Relaxed structures: Fm-3m TiN(100) on I41/amd Mg2NF(001)

2 cells of TiN(100) on 1 of Mg2NF(001), with [010] along [100]; the film is strained by −1.8% and −1.8% in the plane and +0.8% along its normal. The learned potential PET-MAD placed the film on the substrate, for up to three pairs of terminations. DFT then relaxed up to 6 Å on each side of the interface, with the rest of the substrate held and the rest of the film rigid, and the same atoms of each slab alone.

The interface (8 F, 16 Mg, 20 N and 12 Ti atoms), relaxed in r2SCAN+rVV10:
56
Lattice="4.1561 0 0 0 4.1561 0 0 0 44.8" pbc="T T F"
Mg 2.074 2.078 7.098
F 4.154 2.078 7.16
N 2.074 0 7.429
Mg 4.153 4.154 7.686
Mg 2.076 4.155 9.525
N 4.155 0 9.901
F 2.077 2.076 9.958
Mg 4.154 2.077 10.29
Mg 0 0 12.033
F 2.078 0 12.401
N 0 2.078 12.401
Mg 2.078 2.078 12.77
Mg 0 2.078 14.529
F 0 0 14.898
N 2.078 2.078 14.898
Mg 2.078 0 15.267
Mg 2.078 2.078 17.026
N 2.078 0 17.395
F 0 2.078 17.395
Mg 0 0 17.763
Mg 2.078 0 19.523
N 0 0 19.891
F 2.078 2.078 19.891
Mg 0 2.078 20.26
Mg 0 0 22.042
N 0 2.078 22.375
F 2.078 0 22.576
Mg 2.078 2.078 22.747
Mg 0 2.078 24.667
F 0 0 24.76
N 2.078 2.078 24.82
Mg 2.078 0 24.93
N 2.078 0 27.02
N 0 2.078 27.002
Ti 2.078 2.078 27.038
Ti 0 0 27.248
N 0 0 29.206
Ti 2.078 0 29.219
Ti 0 2.078 29.224
N 2.078 2.078 29.163
Ti 0 0 31.286
Ti 2.078 2.078 31.279
N 2.078 0 31.35
N 0 2.078 31.35
N 2.079 2.077 33.432
N 0.001 4.155 33.432
Ti 2.078 0 33.465
Ti 0 2.078 33.465
Ti 2.076 2.075 35.553
N 4.155 2.075 35.576
N 2.077 4.154 35.576
Ti 4.154 4.154 35.553
Ti 0 2.075 37.574
Ti 2.078 4.153 37.574
N 2.078 2.077 37.778
N 0 4.155 37.778

The strained slab of Fm-3m TiN(100) alone (12 N and 12 Ti atoms), relaxed in r2SCAN+rVV10:
24
Lattice="4.1561 0 0 0 4.1561 0 0 0 24" pbc="T T F"
N 2.082 0 6.625
N 0.004 2.078 6.625
Ti 0.004 0 6.801
Ti 2.082 2.078 6.801
N 0.004 0 8.781
N 2.082 2.078 8.781
Ti 2.082 0 8.857
Ti 0.004 2.078 8.857
Ti 0.004 0.001 10.905
Ti 2.082 2.079 10.905
N 2.082 0.001 10.973
N 0.004 2.079 10.973
N 0.005 0 13.05
Ti 2.082 0.001 13.084
Ti 0.004 2.079 13.084
N 2.083 2.078 13.05
N 0.003 2.076 15.194
Ti 2.079 2.077 15.171
Ti 0.001 4.155 15.171
N 2.081 4.155 15.194
Ti 0.003 2.076 17.192
Ti 2.082 4.154 17.192
N 0.004 0 17.396
N 2.082 2.079 17.396
